Relaxed surfaces of CaTe2Nd (P4/mmm)

Miller indices refer to the conventional cell with roughly a = 4.5 Å, c = 6.4 Å. A slab's termination, or an adsorbate's site, needn't be the most stable one. Unless it was free, the lattice is the bulk crystal's, which may come from another functional.

A (110) slab (5 Ca, 5 Nd and 10 Te atoms), relaxed in r2SCAN+rVV10:
20
Lattice="6.3226 0 0 0 6.3381 0 0 0 28.1652" pbc="T T F"
Te 3.161 3.169 7.533
Te 0 0 7.653
Ca 3.161 0 7.863
Nd 0 3.169 7.966
Nd 3.161 3.169 10.785
Ca 0 0 10.869
Te 3.161 0 10.937
Te 0 3.169 10.979
Te 0 0 14.083
Ca 3.161 0 14.083
Nd 0 3.169 14.083
Te 3.161 3.169 14.083
Te 3.161 0 17.228
Te 0 3.169 17.186
Ca 0 0 17.296
Nd 3.161 3.169 17.381
Nd 0 3.169 20.2
Ca 3.161 0 20.302
Te 0 0 20.512
Te 3.161 3.169 20.633

A (001) slab (2 Ca, 2 Nd and 4 Te atoms), relaxed in r2SCAN+rVV10 with the first 4 atoms held:
8
Lattice="4.4708 0 0 0 4.4708 0 0 0 25.0271" pbc="T T F"
Te 0 0 10.929
Nd 2.235 2.235 10.929
Ca 0 0 14.098
Te 2.235 2.235 14.098
Te 2.235 2.235 7.661
Ca 0 0 7.868
Nd 2.235 2.235 17.1
Te 0 0 17.441

A (113) slab (7 Ca, 7 Nd and 14 Te atoms), relaxed in r2SCAN+rVV10 with the first 12 atoms held:
28
Lattice="6.3226 0 0 3.1613 11.4068 0 0 0 28.694" pbc="T T F"
Te 3.161 7.911 12.151
Nd 6.323 7.911 12.151
Ca 3.161 0.893 13.03
Te 6.323 0.893 13.03
Nd 3.161 5.282 13.908
Te 6.323 5.282 13.908
Ca 3.161 9.672 14.786
Te 6.323 9.672 14.786
Te 3.161 2.654 15.664
Nd 6.323 2.654 15.664
Te 3.161 7.043 16.543
Ca 6.323 7.043 16.543
Te 3.161 8.764 7.724
Ca 6.323 8.691 8.069
Te 6.323 6.016 9.458
Ca 3.161 6.203 9.599
Te 6.323 10.678 10.33
Nd 3.161 10.357 10.466
Te 3.161 3.504 11.217
Ca 6.323 3.594 11.383
Nd 6.323 11.332 17.272
Te 6.323 0.075 17.528
Te 6.323 4.351 18.309
Ca 3.161 4.569 18.289
Nd 3.161 8.696 19.053
Te 6.323 8.985 19.268
Nd 6.323 6.311 20.575
Te 3.161 6.157 21.042

A (112) slab (7 Ca, 7 Nd and 14 Te atoms), relaxed in r2SCAN+rVV10 with the first 16 atoms held:
28
Lattice="6.3226 0 0 0 8.9525 0 0 0 31.1867" pbc="T T F"
Te 0 2.254 12.236
Ca 3.161 2.254 12.236
Te 0 6.731 12.236
Nd 3.161 6.731 12.236
Ca 0 0.022 14.474
Te 3.161 0.022 14.474
Nd 0 4.498 14.474
Te 3.161 4.498 14.474
Te 0 2.265 16.712
Nd 3.161 2.265 16.712
Te 0 6.742 16.712
Ca 3.161 6.742 16.712
Nd 0 0.033 18.951
Te 3.161 0.033 18.951
Ca 0 4.509 18.951
Te 3.161 4.509 18.951
Te 0 6.735 7.704
Ca 3.161 6.724 8.059
Te 3.161 0.133 9.926
Te 3.161 4.404 9.969
Ca 0 4.61 10.034
Nd 0 8.812 10.104
Ca 3.161 2.401 21.146
Nd 3.161 6.602 21.129
Te 0 2.207 21.213
Te 0 6.881 21.242
Nd 0 4.55 23.074
Te 3.161 4.488 23.543

A (100) slab (8 Ca, 8 Nd and 16 Te atoms), relaxed in r2SCAN+rVV10:
32
Lattice="6.3381 0 0 0 8.9415 0 0 0 33.4031" pbc="T T F"
Te 3.169 0 7.621
Ca 0 0 8.024
Te 0 2.295 9.952
Te 0 6.646 9.952
Nd 3.169 2.008 10.105
Nd 3.169 6.934 10.105
Te 3.169 4.471 12.095
Ca 0 0 12.191
Ca 0 4.471 12.193
Te 3.169 0 12.358
Nd 3.169 2.326 14.391
Nd 3.169 6.615 14.391
Te 0 2.25 14.459
Te 0 6.691 14.459
Te 3.169 0 16.648
Ca 0 0 16.696
Ca 0 4.471 16.707
Te 3.169 4.471 16.755
Te 0 2.221 18.944
Te 0 6.721 18.944
Nd 3.169 2.144 19.012
Nd 3.169 6.797 19.012
Te 3.169 4.471 21.045
Ca 0 0 21.21
Ca 0 4.471 21.212
Te 3.169 0 21.308
Nd 3.169 2.463 23.298
Nd 3.169 6.478 23.298
Te 0 2.175 23.451
Te 0 6.766 23.451
Ca 0 4.471 25.379
Te 3.169 4.471 25.782

A (210) slab (14 Ca, 14 Nd and 28 Te atoms), relaxed in r2SCAN+rVV10:
56
Lattice="6.3381 0 0 0 19.9939 0 0 0 29.5157" pbc="T T F"
Te 3.169 0.16 7.594
Ca 0 0.299 7.93
Te 0 13.027 8.635
Te 0 3.183 8.722
Nd 3.169 3.009 9.013
Nd 3.169 13.22 9.021
Te 3.169 16.176 9.502
Te 3.169 6.098 9.586
Ca 0 15.898 9.841
Ca 0 6.023 9.951
Te 0 18.99 10.695
Nd 3.169 19.092 10.671
Te 0 8.989 10.761
Nd 3.169 8.826 11.066
Ca 0 2.03 11.735
Te 3.169 11.905 11.745
Ca 0 11.993 11.659
Te 3.169 1.998 11.84
Nd 3.169 14.989 12.537
Nd 3.169 5.005 12.688
Te 0 4.983 12.84
Te 0 14.99 12.75
Ca 0 18.003 13.702
Te 3.169 17.973 13.709
Ca 0 8.005 13.777
Te 3.169 7.93 13.944
Te 0 1 14.758
Nd 3.169 1 14.758
Te 0 10.997 14.758
Nd 3.169 10.997 14.758
Te 3.169 14.063 15.571
Ca 0 13.988 15.739
Ca 0 3.991 15.814
Te 3.169 4.021 15.807
Te 0 17.011 16.676
Te 0 7.003 16.765
Nd 3.169 16.989 16.828
Nd 3.169 7.004 16.979
Te 3.169 0.002 17.676
Te 3.169 10.088 17.77
Ca 0 19.963 17.781
Ca 0 10 17.857
Nd 3.169 13.167 18.45
Nd 3.169 2.901 18.845
Te 0 3.004 18.821
Te 0 13.004 18.754
Ca 0 15.97 19.564
Ca 0 6.096 19.675
Te 3.169 15.895 19.929
Te 3.169 5.818 20.014
Nd 3.169 8.773 20.495
Nd 3.169 18.984 20.503
Te 0 18.81 20.794
Te 0 8.966 20.881
Ca 0 1.701 21.586
Te 3.169 1.839 21.921
